Relaxed surfaces of InIrO4 (P2/c)

Miller indices refer to the conventional cell with roughly a = 4.7 Å, b = 5.8 Å, c = 5.2 Å, beta = 91.0°. A slab's termination, or an adsorbate's site, needn't be the most stable one. Unless it was free, the lattice is the bulk crystal's, which may come from another functional.

A (110) slab (8 In, 8 Ir and 32 O atoms), relaxed in RPBE:
48
Lattice="5.3842 0 0 -0.265 7.5575 0 0 0 30.0089" pbc="T T F"
O 0.327 6.996 7.119
O 2.613 5.893 8.285
O -0.089 4.811 8.832
Ir 0.857 6.67 8.775
O 1.88 1.01 8.938
In 0.984 3.029 9.307
O 2.974 3.429 9.679
Ir 3.583 5.319 9.838
O 4.57 7.112 9.806
In 3.555 1.294 10.252
O 1.826 6.111 10.536
O 5.302 2.287 10.954
O 4.322 5.024 11.619
O 2.485 1.103 12.079
In 0.737 5.883 12.459
Ir 0.792 1.959 12.739
O 1.576 3.754 12.664
O 5.202 0.211 12.819
O 4.428 2.427 13.63
O 2.497 6.405 13.59
In 3.399 4.376 13.651
Ir 3.493 0.652 13.787
O 1.761 1.473 14.409
O -0.171 5.241 14.463
O 4.227 0.37 15.553
O 2.295 4.138 15.606
Ir 0.564 4.959 16.228
In 0.657 1.235 16.365
O 5.013 3.184 16.385
O 1.294 6.763 16.425
O 4.239 5.4 17.196
Ir 3.264 3.652 17.277
O 2.48 1.857 17.351
In 3.055 7.286 17.556
O 1.571 4.508 17.936
O 5.119 0.587 18.397
O 4.139 3.324 19.062
O 1.965 7.058 19.479
In 0.501 4.317 19.764
Ir 0.473 0.292 20.178
O 4.605 6.057 20.209
O 1.082 2.182 20.336
In 3.072 2.583 20.708
O 2.176 4.601 21.077
O 4.145 0.8 21.183
Ir 2.934 6.499 21.24
O 1.178 7.276 21.73
O 3.464 6.173 22.896

A (110) slab with CO added as an adsorbate (1 C, 16 In, 16 Ir and 65 O atoms, net moment 0.7 μB), relaxed in RPBE with the first 48 atoms held:
98
Lattice="5.1192 7.5575 0 -5.6492 7.5575 0 0 0 30.0089" pbc="T T F"
O -5.057 6.996 5.869
O 0.327 6.996 5.869
O -2.771 5.893 7.035
O 2.613 5.893 7.035
Ir -4.527 6.67 7.525
Ir 0.857 6.67 7.525
O -0.089 4.811 7.582
O -0.354 12.369 7.582
O -3.77 8.568 7.688
O 1.615 8.568 7.688
In 0.984 3.029 8.057
In 0.719 10.586 8.057
O -2.41 3.429 8.429
O -2.675 10.987 8.429
Ir -1.801 5.319 8.588
Ir 3.583 5.319 8.588
O -0.814 7.112 8.556
O 4.57 7.112 8.556
In -2.094 8.852 9.002
In 3.29 8.852 9.002
O -3.558 6.111 9.286
O 1.826 6.111 9.286
O -0.082 2.287 9.704
O -0.347 9.845 9.704
O -1.063 5.024 10.369
O -1.328 12.582 10.369
O -3.164 8.66 10.829
O 2.22 8.66 10.829
In 0.737 5.883 11.209
In 0.472 13.44 11.209
O 1.576 3.754 11.414
O 1.311 11.311 11.414
Ir 0.792 1.959 11.489
Ir 0.527 9.517 11.489
O -0.447 7.768 11.569
O 4.937 7.768 11.569
O -2.887 6.405 12.34
O 2.497 6.405 12.34
O -0.957 2.427 12.38
In -1.985 4.376 12.401
O -1.222 9.985 12.38
In -2.25 11.933 12.401
Ir -2.157 8.21 12.537
Ir 3.228 8.21 12.537
O -0.171 5.241 13.213
O -3.888 9.03 13.159
O 1.496 9.03 13.159
O -0.436 12.799 13.213
O -1.416 7.931 14.296
O 3.958 7.927 14.31
O 2.292 4.135 14.368
O 2.015 11.691 14.354
Ir 0.557 4.956 14.983
Ir 0.287 12.52 14.982
In 0.65 1.235 15.124
O -0.383 3.181 15.149
In 0.403 8.809 15.084
O -0.651 10.749 15.128
O -4.099 6.766 15.205
O 1.288 6.76 15.182
O -1.17 5.396 15.928
Ir -2.141 3.644 16.028
Ir -2.388 11.213 16.035
O -1.418 12.96 15.954
O -3.193 9.408 16.136
O 2.214 9.401 16.102
In -2.309 7.304 16.284
In 3.035 7.273 16.326
O 1.567 4.529 16.7
O 1.28 12.034 16.695
O -0.507 8.232 17.071
O -0.301 0.569 17.207
O -1.311 3.3 17.819
O -1.533 10.923 17.829
O -3.526 6.988 18.212
O 1.932 7.104 18.326
In 0.441 4.3 18.479
In 0.24 11.868 18.559
O -0.763 6.075 18.744
Ir 0.138 7.87 18.868
Ir -5.244 7.85 18.994
O -1.07 13.6 19.044
O 0.998 2.216 19.119
O 0.772 9.741 19.237
In -2.66 10.192 19.444
In 2.788 10.144 19.512
O 2.11 4.608 19.839
Ir -2.449 6.547 19.808
O -1.601 8.396 19.753
O -3.153 4.657 19.859
Ir 2.877 6.451 20.028
O 3.841 8.352 20
O -4.124 7.334 20.489
O 0.885 7.124 20.663
O -1.215 6.289 21.447
C 0.083 6.361 21.627
O 3.495 6.189 21.663
O 0.683 5.891 22.569

A (110) slab with CO added as an adsorbate (1 C, 16 In, 16 Ir and 65 O atoms, net moment 0.9 μB), relaxed in RPBE with the first 48 atoms held:
98
Lattice="5.1192 7.5575 0 -5.6492 7.5575 0 0 0 30.0089" pbc="T T F"
O -5.057 6.996 5.869
O 0.327 6.996 5.869
O -2.771 5.893 7.035
O 2.613 5.893 7.035
Ir -4.527 6.67 7.525
Ir 0.857 6.67 7.525
O -0.089 4.811 7.582
O -0.354 12.369 7.582
O -3.77 8.568 7.688
O 1.615 8.568 7.688
In 0.984 3.029 8.057
In 0.719 10.586 8.057
O -2.41 3.429 8.429
O -2.675 10.987 8.429
Ir -1.801 5.319 8.588
Ir 3.583 5.319 8.588
O -0.814 7.112 8.556
O 4.57 7.112 8.556
In -2.094 8.852 9.002
In 3.29 8.852 9.002
O -3.558 6.111 9.286
O 1.826 6.111 9.286
O -0.082 2.287 9.704
O -0.347 9.845 9.704
O -1.063 5.024 10.369
O -1.328 12.582 10.369
O -3.164 8.66 10.829
O 2.22 8.66 10.829
In 0.737 5.883 11.209
In 0.472 13.44 11.209
O 1.576 3.754 11.414
O 1.311 11.311 11.414
Ir 0.792 1.959 11.489
Ir 0.527 9.517 11.489
O -0.447 7.768 11.569
O 4.937 7.768 11.569
O -2.887 6.405 12.34
O 2.497 6.405 12.34
O -0.957 2.427 12.38
In -1.985 4.376 12.401
O -1.222 9.985 12.38
In -2.25 11.933 12.401
Ir -2.157 8.21 12.537
Ir 3.228 8.21 12.537
O -0.171 5.241 13.213
O -3.888 9.03 13.159
O 1.496 9.03 13.159
O -0.436 12.799 13.213
O -1.404 7.933 14.314
O 3.988 7.935 14.31
O 2.011 11.68 14.346
O 2.289 4.146 14.365
Ir 0.561 4.953 14.983
Ir 0.291 12.509 14.975
In 0.67 1.245 15.142
O -0.362 3.174 15.131
In 0.394 8.806 15.141
O -0.646 10.735 15.145
O -4.124 6.778 15.163
O 1.257 6.782 15.195
O -1.131 5.403 15.928
Ir -2.113 3.68 15.991
Ir -2.381 11.263 16.018
O -1.381 12.98 15.959
In -2.318 7.158 16.179
In 3.078 7.21 16.182
O -3.193 9.395 16.227
O 2.186 9.384 16.233
O 1.549 4.533 16.747
O 1.277 12.055 16.689
O -0.404 0.606 17.304
O -0.708 8.174 17.309
O -1.327 3.451 17.802
O -1.648 11.047 17.866
O -3.301 7.181 18.247
O 2.098 7.265 18.257
In -2.502 9.253 18.425
In 2.865 9.333 18.531
In 0.514 4.095 18.601
In 0.232 11.714 18.568
Ir -5.147 7.742 19.046
O 1.182 2.061 19.107
O -0.649 5.916 19.143
Ir 0.225 7.75 19.052
O 0.865 9.665 19.127
O -0.977 13.507 19.14
O -3.132 4.749 19.613
Ir 2.929 6.447 20.004
O -1.485 8.147 19.986
O 3.934 8.229 20.044
O 2.14 4.572 20.079
Ir -2.424 6.379 20.148
O 1.279 7.2 20.549
O -4.167 7.174 20.585
C 2.557 4.372 21.437
O 3.264 5.467 21.736
O -1.962 6.105 21.807
O -3.334 10.951 22.086

A (110) slab (16 In, 16 Ir and 64 O atoms, net moment 1.3 μB), relaxed in RPBE with the first 48 atoms held:
96
Lattice="5.1192 7.5575 0 -5.6492 7.5575 0 0 0 30.0089" pbc="T T F"
O -5.057 6.996 5.869
O 0.327 6.996 5.869
O -2.771 5.893 7.035
O 2.613 5.893 7.035
Ir -4.527 6.67 7.525
Ir 0.857 6.67 7.525
O -0.089 4.811 7.582
O -0.354 12.369 7.582
O -3.77 8.568 7.688
O 1.615 8.568 7.688
In 0.984 3.029 8.057
In 0.719 10.586 8.057
O -2.41 3.429 8.429
O -2.675 10.987 8.429
Ir -1.801 5.319 8.588
Ir 3.583 5.319 8.588
O -0.814 7.112 8.556
O 4.57 7.112 8.556
In -2.094 8.852 9.002
In 3.29 8.852 9.002
O -3.558 6.111 9.286
O 1.826 6.111 9.286
O -0.082 2.287 9.704
O -0.347 9.845 9.704
O -1.063 5.024 10.369
O -1.328 12.582 10.369
O -3.164 8.66 10.829
O 2.22 8.66 10.829
In 0.737 5.883 11.209
In 0.472 13.44 11.209
O 1.576 3.754 11.414
O 1.311 11.311 11.414
Ir 0.792 1.959 11.489
Ir 0.527 9.517 11.489
O -0.447 7.768 11.569
O 4.937 7.768 11.569
O -2.887 6.405 12.34
O 2.497 6.405 12.34
O -0.957 2.427 12.38
In -1.985 4.376 12.401
O -1.222 9.985 12.38
In -2.25 11.933 12.401
Ir -2.157 8.21 12.537
Ir 3.228 8.21 12.537
O -0.171 5.241 13.213
O -3.888 9.03 13.159
O 1.496 9.03 13.159
O -0.436 12.799 13.213
O -1.405 7.929 14.314
O 3.979 7.929 14.314
O -3.094 4.139 14.358
O 2.29 4.139 14.358
Ir 0.561 4.949 14.976
Ir 0.296 12.506 14.976
In 0.659 1.242 15.143
O -0.369 3.172 15.127
In 0.393 8.799 15.144
O -0.635 10.729 15.126
O -4.125 6.781 15.188
O 1.259 6.781 15.189
Ir -2.106 3.691 16.003
O -1.111 5.411 15.956
Ir -2.37 11.248 16.003
O -1.375 12.968 15.956
In -2.316 7.174 16.194
In 3.069 7.174 16.194
O -3.203 9.38 16.233
O 2.181 9.379 16.232
O 1.544 4.503 16.699
O 1.278 12.059 16.698
O -0.467 0.631 17.327
O -0.73 8.188 17.325
O -1.336 3.458 17.825
O -1.6 11.014 17.825
O -3.352 7.201 18.299
O 2.032 7.201 18.3
In -2.545 9.286 18.447
In 2.841 9.286 18.446
In 0.509 4.145 18.586
In 0.244 11.702 18.585
O 1.153 2.088 19.145
Ir -5.18 7.74 19.079
Ir 0.206 7.74 19.079
O 0.889 9.646 19.143
O -0.772 5.953 19.162
O -1.039 13.51 19.162
O -3.155 4.763 19.664
O 2.229 4.763 19.664
O -1.51 8.176 20.005
O 3.874 8.177 20.006
Ir -2.428 6.399 20.204
Ir 2.956 6.399 20.204
O -4.208 7.193 20.615
O 1.177 7.193 20.615
O -2.057 6.158 21.876
O 3.329 6.157 21.876
